Relaxed surfaces of LiF (P63/mmc)

Miller indices refer to the conventional cell with roughly a = 3.3 Å, c = 4.0 Å. A slab's termination, or an adsorbate's site, needn't be the most stable one. Unless it was free, the lattice is the bulk crystal's, which may come from another functional.

A (0001) slab (8 F and 8 Li atoms), relaxed in r2SCAN:
16
Lattice="3.2804 0 0 -1.6402 2.8409 0 0 0 28.0589" pbc="T T F"
F 0 1.894 7.007
Li 1.64 0.947 7.079
F 1.64 0.947 9.033
Li 0 1.894 9.018
Li 1.64 0.947 11.031
F 0 1.894 11.029
F 1.64 0.947 13.03
Li 0 1.894 13.029
Li 1.64 0.947 15.03
F 0 1.894 15.029
F 1.64 0.947 17.03
Li 0 1.894 17.028
Li 1.64 0.947 19.041
F 0 1.894 19.026
Li 0 1.894 20.98
F 1.64 0.947 21.052
